Relaxed surfaces of CaIrO3 (Cmcm)

Miller indices refer to the conventional cell with roughly a = 3.1 Å, b = 9.9 Å, c = 7.3 Å. A slab's termination, or an adsorbate's site, needn't be the most stable one. Unless it was free, the lattice is the bulk crystal's, which may come from another functional.

A (010) slab (8 Ca, 8 Ir and 24 O atoms), relaxed in RPBE:
40
Lattice="3.229 0 0 0 14.8173 0 0 0 25.0209" pbc="T T F"
Ca 0 1.852 8.114
Ca 0 9.261 8.114
O 1.614 0.356 8.738
O 1.614 3.348 8.738
O 1.614 7.765 8.738
O 1.614 10.757 8.738
O 0 5.556 9.293
O 0 12.965 9.293
Ir 0 3.815 10.011
Ir 0 7.298 10.011
Ir 0 11.223 10.011
Ir 0 14.707 10.011
O 0 1.852 10.705
O 0 9.261 10.705
O 1.614 4.074 11.276
O 1.614 7.039 11.276
O 1.614 11.483 11.276
O 1.614 14.447 11.276
Ca 1.614 1.852 12.4
Ca 1.614 9.261 12.4
Ca 0 5.556 12.628
Ca 0 12.965 12.628
O 0 0.37 13.751
O 0 3.334 13.751
O 0 7.779 13.751
O 0 10.743 13.751
O 1.614 5.556 14.322
O 1.614 12.965 14.322
Ir 1.614 0.111 15.016
Ir 1.614 3.594 15.016
Ir 1.614 7.519 15.016
Ir 1.614 11.002 15.016
O 1.614 1.852 15.735
O 1.614 9.261 15.735
O 0 4.06 16.289
O 0 7.053 16.289
O 0 11.469 16.289
O 0 14.461 16.289
Ca 1.614 5.556 16.914
Ca 1.614 12.965 16.914

A (010) slab with H added as an adsorbate (16 Ca, 1 H, 16 Ir and 48 O atoms), relaxed in RPBE with the first 44 atoms held:
81
Lattice="6.4579 0 0 0 14.8173 0 0 0 25.0209" pbc="T T F"
Ca 0 1.852 6.864
Ca 3.229 1.852 6.864
Ca 0 9.261 6.864
Ca 3.229 9.261 6.864
O 1.614 0.356 7.488
O 4.843 0.356 7.488
O 1.614 3.348 7.488
O 4.843 3.348 7.488
O 1.614 7.765 7.488
O 4.843 7.765 7.488
O 1.614 10.757 7.488
O 4.843 10.757 7.488
O 0 5.556 8.043
O 3.229 5.556 8.043
O 0 12.965 8.043
O 3.229 12.965 8.043
Ir 0 3.815 8.761
Ir 3.229 3.815 8.761
Ir 0 7.298 8.761
Ir 3.229 7.298 8.761
Ir 0 11.224 8.761
Ir 3.229 11.224 8.761
Ir 0 14.707 8.761
Ir 3.229 14.707 8.761
O 0 1.852 9.455
O 3.229 1.852 9.455
O 0 9.261 9.455
O 3.229 9.261 9.455
O 1.614 4.074 10.026
O 4.843 4.074 10.026
O 1.614 7.039 10.026
O 4.843 7.039 10.026
O 1.614 11.483 10.026
O 4.843 11.483 10.026
O 1.614 14.447 10.026
O 4.843 14.447 10.026
Ca 1.614 1.852 11.15
Ca 4.843 1.852 11.15
Ca 1.614 9.261 11.15
Ca 4.843 9.261 11.15
Ca 0 5.556 11.378
Ca 3.229 5.556 11.378
Ca 0 12.965 11.378
Ca 3.229 12.965 11.378
O 3.223 0.372 12.518
O 6.439 0.362 12.532
O 3.223 3.332 12.518
O 6.439 3.343 12.532
O 3.23 7.789 12.501
O 6.452 7.788 12.502
O 3.23 10.732 12.501
O 6.452 10.734 12.502
O 1.624 5.598 13.027
O 1.624 12.924 13.027
O 4.842 5.565 13.077
O 4.842 12.956 13.077
Ir 1.6 0.011 13.774
Ir 4.828 0.1 13.779
Ir 4.828 3.604 13.779
Ir 1.6 3.693 13.774
Ir 1.611 7.521 13.764
Ir 4.841 7.522 13.768
Ir 1.611 11 13.764
Ir 4.841 10.999 13.768
O 4.883 1.852 14.509
O 1.613 9.261 14.492
O 4.84 9.261 14.488
O 1.49 1.852 14.628
O 3.218 4.075 15.03
O -0.001 7.053 15.044
O 3.225 7.054 15.041
O -0.001 11.468 15.044
O 3.225 11.467 15.041
O 3.218 14.447 15.03
H 0.617 1.852 15.077
O 6.453 4.057 15.088
O 6.453 14.465 15.088
Ca 1.611 5.587 15.706
Ca 4.843 5.568 15.67
Ca 1.611 12.934 15.706
Ca 4.843 12.954 15.67

A (010) slab with H added as an adsorbate (16 Ca, 1 H, 16 Ir and 48 O atoms), relaxed in RPBE with the first 44 atoms held:
81
Lattice="6.4579 0 0 0 14.8173 0 0 0 25.0209" pbc="T T F"
Ca 0 1.852 6.864
Ca 3.229 1.852 6.864
Ca 0 9.261 6.864
Ca 3.229 9.261 6.864
O 1.614 0.356 7.488
O 4.843 0.356 7.488
O 1.614 3.348 7.488
O 4.843 3.348 7.488
O 1.614 7.765 7.488
O 4.843 7.765 7.488
O 1.614 10.757 7.488
O 4.843 10.757 7.488
O 0 5.556 8.043
O 3.229 5.556 8.043
O 0 12.965 8.043
O 3.229 12.965 8.043
Ir 0 3.815 8.761
Ir 3.229 3.815 8.761
Ir 0 7.298 8.761
Ir 3.229 7.298 8.761
Ir 0 11.224 8.761
Ir 3.229 11.224 8.761
Ir 0 14.707 8.761
Ir 3.229 14.707 8.761
O 0 1.852 9.455
O 3.229 1.852 9.455
O 0 9.261 9.455
O 3.229 9.261 9.455
O 1.614 4.074 10.026
O 4.843 4.074 10.026
O 1.614 7.039 10.026
O 4.843 7.039 10.026
O 1.614 11.483 10.026
O 4.843 11.483 10.026
O 1.614 14.447 10.026
O 4.843 14.447 10.026
Ca 1.614 1.852 11.15
Ca 4.843 1.852 11.15
Ca 1.614 9.261 11.15
Ca 4.843 9.261 11.15
Ca 0 5.556 11.378
Ca 3.229 5.556 11.378
Ca 0 12.965 11.378
Ca 3.229 12.965 11.378
O 3.233 0.376 12.503
O 6.454 0.376 12.503
O 3.233 3.328 12.502
O 6.454 3.328 12.502
O 3.239 7.76 12.521
O 6.448 7.76 12.521
O 3.239 10.76 12.52
O 6.448 10.76 12.52
O 1.614 5.519 13.036
O 1.614 13.002 13.035
O 4.843 5.552 13.086
O 4.843 12.97 13.086
Ir 1.614 0.111 13.766
Ir 4.843 0.113 13.77
Ir 1.614 3.593 13.766
Ir 4.843 3.591 13.77
Ir 1.614 7.404 13.768
Ir 4.843 7.516 13.79
Ir 4.843 11.004 13.79
Ir 1.614 11.116 13.768
O 1.614 1.852 14.492
O 4.843 1.852 14.486
O 1.614 9.26 14.502
O 4.843 9.26 14.515
O 0 4.052 15.047
O 3.228 4.052 15.047
O 0 14.469 15.047
O 3.229 14.469 15.047
O 0.013 7.039 15.08
O 3.216 7.039 15.08
O 0.013 11.481 15.08
O 3.216 11.481 15.08
H 1.614 9.262 15.474
Ca 1.614 5.506 15.721
Ca 4.843 5.546 15.673
Ca 1.614 13.015 15.72
Ca 4.843 12.974 15.671

A (010) slab with CH3 added as an adsorbate (1 C, 16 Ca, 3 H, 16 Ir and 48 O atoms), relaxed in RPBE with the first 44 atoms held:
84
Lattice="6.4579 0 0 0 14.8173 0 0 0 25.0209" pbc="T T F"
Ca 0 1.852 6.864
Ca 3.229 1.852 6.864
Ca 0 9.261 6.864
Ca 3.229 9.261 6.864
O 1.614 0.356 7.488
O 4.843 0.356 7.488
O 1.614 3.348 7.488
O 4.843 3.348 7.488
O 1.614 7.765 7.488
O 4.843 7.765 7.488
O 1.614 10.757 7.488
O 4.843 10.757 7.488
O 0 5.556 8.043
O 3.229 5.556 8.043
O 0 12.965 8.043
O 3.229 12.965 8.043
Ir 0 3.815 8.761
Ir 3.229 3.815 8.761
Ir 0 7.298 8.761
Ir 3.229 7.298 8.761
Ir 0 11.224 8.761
Ir 3.229 11.224 8.761
Ir 0 14.707 8.761
Ir 3.229 14.707 8.761
O 0 1.852 9.455
O 3.229 1.852 9.455
O 0 9.261 9.455
O 3.229 9.261 9.455
O 1.614 4.074 10.026
O 4.843 4.074 10.026
O 1.614 7.039 10.026
O 4.843 7.039 10.026
O 1.614 11.483 10.026
O 4.843 11.483 10.026
O 1.614 14.447 10.026
O 4.843 14.447 10.026
Ca 1.614 1.852 11.15
Ca 4.843 1.852 11.15
Ca 1.614 9.261 11.15
Ca 4.843 9.261 11.15
Ca 0 5.556 11.378
Ca 3.229 5.556 11.378
Ca 0 12.965 11.378
Ca 3.229 12.965 11.378
O 3.232 0.373 12.49
O 6.455 0.373 12.49
O 3.232 3.331 12.49
O 6.455 3.331 12.49
O 3.228 7.778 12.542
O 6.455 7.777 12.542
O 3.228 10.744 12.542
O 6.455 10.745 12.542
O 1.615 5.537 13.03
O 1.615 12.985 13.03
O 4.844 5.55 13.073
O 4.844 12.972 13.073
Ir 1.614 0.112 13.753
Ir 4.844 0.116 13.757
Ir 1.614 3.593 13.753
Ir 4.844 3.588 13.757
Ir 1.612 7.418 13.803
Ir 4.841 7.51 13.793
Ir 4.841 11.012 13.793
Ir 1.612 11.104 13.803
O 1.614 1.852 14.476
O 4.844 1.852 14.476
O 4.843 9.261 14.526
O 1.587 9.261 14.667
O 0.001 4.038 15.038
O 3.229 4.039 15.037
O 0.001 14.483 15.038
O 3.229 14.482 15.037
O 3.229 7.005 15.061
O 6.454 7 15.064
O 3.229 11.516 15.061
O 6.454 11.522 15.064
Ca 1.615 5.481 15.713
Ca 4.843 5.518 15.671
Ca 1.615 13.04 15.713
Ca 4.843 13.004 15.671
C 1.704 9.261 16.096
H 2.764 9.261 16.385
H 1.183 8.377 16.491
H 1.183 10.144 16.491

A (010) slab with CH3 added as an adsorbate (1 C, 16 Ca, 3 H, 16 Ir and 48 O atoms), relaxed in RPBE with the first 44 atoms held:
84
Lattice="6.4579 0 0 0 14.8173 0 0 0 25.0209" pbc="T T F"
Ca 0 1.852 6.864
Ca 3.229 1.852 6.864
Ca 0 9.261 6.864
Ca 3.229 9.261 6.864
O 1.614 0.356 7.488
O 4.843 0.356 7.488
O 1.614 3.348 7.488
O 4.843 3.348 7.488
O 1.614 7.765 7.488
O 4.843 7.765 7.488
O 1.614 10.757 7.488
O 4.843 10.757 7.488
O 0 5.556 8.043
O 3.229 5.556 8.043
O 0 12.965 8.043
O 3.229 12.965 8.043
Ir 0 3.815 8.761
Ir 3.229 3.815 8.761
Ir 0 7.298 8.761
Ir 3.229 7.298 8.761
Ir 0 11.224 8.761
Ir 3.229 11.224 8.761
Ir 0 14.707 8.761
Ir 3.229 14.707 8.761
O 0 1.852 9.455
O 3.229 1.852 9.455
O 0 9.261 9.455
O 3.229 9.261 9.455
O 1.614 4.074 10.026
O 4.843 4.074 10.026
O 1.614 7.039 10.026
O 4.843 7.039 10.026
O 1.614 11.483 10.026
O 4.843 11.483 10.026
O 1.614 14.447 10.026
O 4.843 14.447 10.026
Ca 1.614 1.852 11.15
Ca 4.843 1.852 11.15
Ca 1.614 9.261 11.15
Ca 4.843 9.261 11.15
Ca 0 5.556 11.378
Ca 3.229 5.556 11.378
Ca 0 12.965 11.378
Ca 3.229 12.965 11.378
O 0.001 0.365 12.481
O 3.229 0.379 12.489
O 0 3.331 12.494
O 3.229 3.332 12.494
O 0 7.775 12.512
O 3.229 7.795 12.502
O 6.457 10.733 12.544
O 3.228 10.791 12.532
O 1.618 5.552 13.064
O 4.84 5.552 13.065
O 1.617 12.965 13.086
O 4.841 12.964 13.086
Ir 1.613 0.117 13.749
Ir 4.846 0.117 13.749
Ir 1.614 3.595 13.758
Ir 4.845 3.595 13.758
Ir 1.616 7.5 13.768
Ir 4.842 7.5 13.768
Ir 1.635 10.99 13.794
Ir 4.822 10.989 13.793
O 1.61 1.856 14.48
O 4.849 1.856 14.48
O 1.594 9.236 14.511
O 4.866 9.236 14.512
O 0 4.056 15.036
O 3.229 4.053 15.036
O 3.229 7.036 15.032
O 0.001 14.423 15.023
O 3.23 14.502 15.046
O 0.001 7.052 15.072
O 3.228 11.469 15.1
O 0 11.341 15.385
Ca 1.613 5.537 15.666
Ca 4.844 5.537 15.667
Ca 1.664 13.048 15.66
Ca 4.796 13.045 15.657
H 6.444 9.395 16.208
C 0.007 10.443 16.522
H 0.922 10.613 17.12
H 5.573 10.637 17.149
